Relaxed point defects in Nb3B2 (P4/mbm)

Each is one defect in a periodic cell, named by the atoms that it adds and removes. Nearby atoms may have rearranged, and its site needn't be the most stable one. Unless it was free, the lattice is the bulk crystal's, which may come from another functional.

Sc in place of one B atom (B23Nb36Sc), relaxed in r2SCAN:
60
Lattice="-6.2058 -6.2058 -3.2963 -12.4117 0 -6.5926 0 0 -9.8889" pbc="T T T"
Nb -16.627 -5.119 -18.126
Nb -12.507 -6.163 -16.478
B -14.883 -5.554 -16.479
Nb -15.516 -3.106 -16.481
B -13.064 -2.446 -16.463
Nb -16.614 -5.106 -14.833
Nb -13.535 -4.207 -14.826
Nb -11.316 -1.982 -14.829
Nb -10.431 -4.974 -14.749
Nb -12.417 -6.202 -13.185
Nb -6.204 -6.203 -13.176
B -14.864 -5.555 -13.186
B -8.648 -5.544 -13.161
B -11.762 -3.747 -13.175
Nb -15.512 -3.107 -13.184
Nb -9.31 -3.1 -13.177
B -13.057 -2.455 -13.195
B -6.877 -2.442 -13.177
B -9.97 -0.662 -13.182
Nb -12.406 -0.002 -13.191
Nb -16.631 -5.111 -11.542
Nb -10.415 -5.108 -11.537
Nb -13.514 -4.227 -11.543
Nb -7.331 -4.229 -11.537
Nb -11.289 -2.005 -11.541
Nb -8.221 -1.112 -11.533
Nb -5.218 -2.111 -11.445
B -14.862 -5.574 -9.892
B -8.646 -5.545 -9.914
B -11.753 -3.753 -9.906
B -5.549 -3.784 -9.867
Nb -15.471 -3.199 -9.89
Nb -9.306 -3.098 -9.895
B -13.04 -2.463 -9.896
B -6.886 -2.447 -9.864
B -9.966 -0.661 -9.889
B -3.757 -0.652 -9.943
Nb -12.396 -0.007 -9.891
Nb -10.421 -4.974 -8.325
Nb -7.278 -4.18 -8.255
Nb -13.513 -4.205 -8.24
Nb -11.294 -1.985 -8.242
Nb -5.093 -1.988 -8.243
Nb -8.209 -1.098 -8.244
Nb -2.007 -1.107 -8.239
B -8.458 -5.359 -6.599
B -5.548 -3.778 -6.624
B -11.773 -3.733 -6.584
Nb -9.317 -3.089 -6.593
B -6.883 -2.446 -6.624
B -9.975 -0.663 -6.597
Nb -6.208 -0.001 -6.593
B -3.754 -0.654 -6.537
Nb -5.213 -2.108 -5.037
Nb -1.866 -1.119 -5.027
Nb -7.301 -4.194 -4.929
Nb -8.218 -1.116 -4.948
B -5.546 -3.772 -3.291
Sc -3.831 -0.729 -3.298
Nb -1.871 -1.116 -1.563

Co in place of one Nb atom (B24CoNb35, net moment 1.9 μB), relaxed in r2SCAN:
60
Lattice="-6.2058 -6.2058 -3.2963 -12.4117 0 -6.5926 0 0 -9.8889" pbc="T T T"
Nb -16.636 -5.118 -18.141
Nb -18.613 -6.203 -16.473
B -14.869 -5.545 -16.491
B -13.07 -2.441 -16.481
Nb -16.621 -5.097 -14.83
Nb -10.412 -5.084 -14.833
Nb -13.52 -4.206 -14.832
Nb -11.322 -1.976 -14.848
Nb -18.614 -6.205 -13.19
Nb -12.406 -6.202 -13.185
B -14.865 -5.547 -13.173
B -8.644 -5.542 -13.185
B -11.75 -3.743 -13.194
Nb -15.51 -3.1 -13.184
Nb -9.298 -3.106 -13.185
B -6.848 -2.462 -13.183
B -13.066 -2.443 -13.186
B -9.961 -0.658 -13.187
Nb -16.634 -5.116 -11.52
Nb -10.411 -5.09 -11.535
Nb -13.516 -4.207 -11.534
Nb -7.288 -4.224 -11.548
Nb -11.302 -1.989 -11.537
Nb -5.084 -1.99 -11.537
Nb -8.197 -1.106 -11.538
Co -18.613 -6.204 -9.887
Nb -12.409 -6.205 -9.887
B -14.872 -5.557 -9.886
B -8.647 -5.545 -9.891
B -5.542 -3.756 -9.892
B -11.751 -3.746 -9.877
Nb -15.516 -3.109 -9.885
Nb -9.305 -3.101 -9.888
Nb -3.093 -3.092 -9.89
B -6.859 -2.455 -9.898
B -13.067 -2.445 -9.884
B -9.961 -0.657 -9.883
B -3.737 -0.645 -9.889
Nb -1.975 -1.085 -8.255
Nb -10.412 -5.096 -8.237
Nb -13.525 -4.212 -8.238
Nb -7.307 -4.212 -8.237
Nb -11.322 -1.977 -8.226
Nb -5.093 -1.994 -8.241
Nb -8.198 -1.111 -8.24
Nb -12.407 -6.203 -6.591
B -8.648 -5.543 -6.588
B -5.543 -3.758 -6.588
B -11.761 -3.739 -6.592
Nb -9.311 -3.095 -6.59
B -6.86 -2.458 -6.581
B -9.964 -0.659 -6.591
B -3.745 -0.654 -6.601
Nb -7.288 -4.226 -4.927
Nb -5.09 -1.995 -4.943
Nb -8.198 -1.116 -4.942
Nb -1.988 -1.104 -4.944
B -5.539 -3.76 -3.294
B -3.74 -0.656 -3.284
Nb -1.973 -1.082 -1.634

Co in place of one B atom (B23CoNb36, net moment 1.3 μB), relaxed in r2SCAN:
60
Lattice="-6.2058 -6.2058 -3.2963 -12.4117 0 -6.5926 0 0 -9.8889" pbc="T T T"
Nb -16.626 -5.105 -18.126
Nb -12.437 -6.205 -16.48
B -14.866 -5.555 -16.482
Nb -15.513 -3.103 -16.479
B -13.059 -2.454 -16.478
Nb -16.617 -5.104 -14.833
Nb -10.406 -5.048 -14.797
Nb -13.523 -4.21 -14.83
Nb -11.308 -1.99 -14.832
Nb -6.207 -6.204 -13.18
B -14.862 -5.552 -13.187
B -8.657 -5.552 -13.181
B -11.763 -3.753 -13.184
Nb -9.307 -3.103 -13.181
B -13.061 -2.455 -13.187
B -6.866 -2.454 -13.182
B -9.96 -0.656 -13.183
Nb -12.409 0 -13.188
Nb -16.629 -5.1 -11.54
Nb -10.414 -5.101 -11.535
Nb -13.517 -4.213 -11.539
Nb -7.322 -4.219 -11.537
Nb -11.298 -1.999 -11.539
Nb -5.14 -2.038 -11.481
Nb -8.207 -1.111 -11.533
Nb -12.41 -6.204 -9.892
B -14.863 -5.556 -9.889
B -8.654 -5.554 -9.893
B -5.551 -3.77 -9.877
B -11.762 -3.75 -9.892
Nb -15.513 -3.128 -9.89
Nb -9.309 -3.101 -9.891
B -13.064 -2.45 -9.891
B -6.872 -2.448 -9.878
B -9.959 -0.655 -9.888
B -3.751 -0.648 -9.896
Nb -12.39 -0.004 -9.892
Nb -6.205 0 -9.887
Nb -10.403 -5.049 -8.278
Nb -13.513 -4.204 -8.241
Nb -7.305 -4.204 -8.242
Nb -11.3 -1.988 -8.241
Nb -5.098 -1.995 -8.241
Nb -8.206 -1.1 -8.24
Nb -1.998 -1.105 -8.241
B -8.576 -5.475 -6.592
B -11.76 -3.756 -6.59
B -5.552 -3.768 -6.607
Nb -9.312 -3.082 -6.594
Nb -3.103 -3.102 -6.594
B -6.871 -2.448 -6.608
B -9.967 -0.65 -6.594
B -3.75 -0.652 -6.586
Nb -5.143 -2.039 -5.002
Nb -1.942 -1.099 -4.98
Nb -7.315 -4.209 -4.944
Nb -8.206 -1.113 -4.949
B -5.558 -3.763 -3.295
Co -3.835 -0.725 -3.296
Nb -1.947 -1.095 -1.612
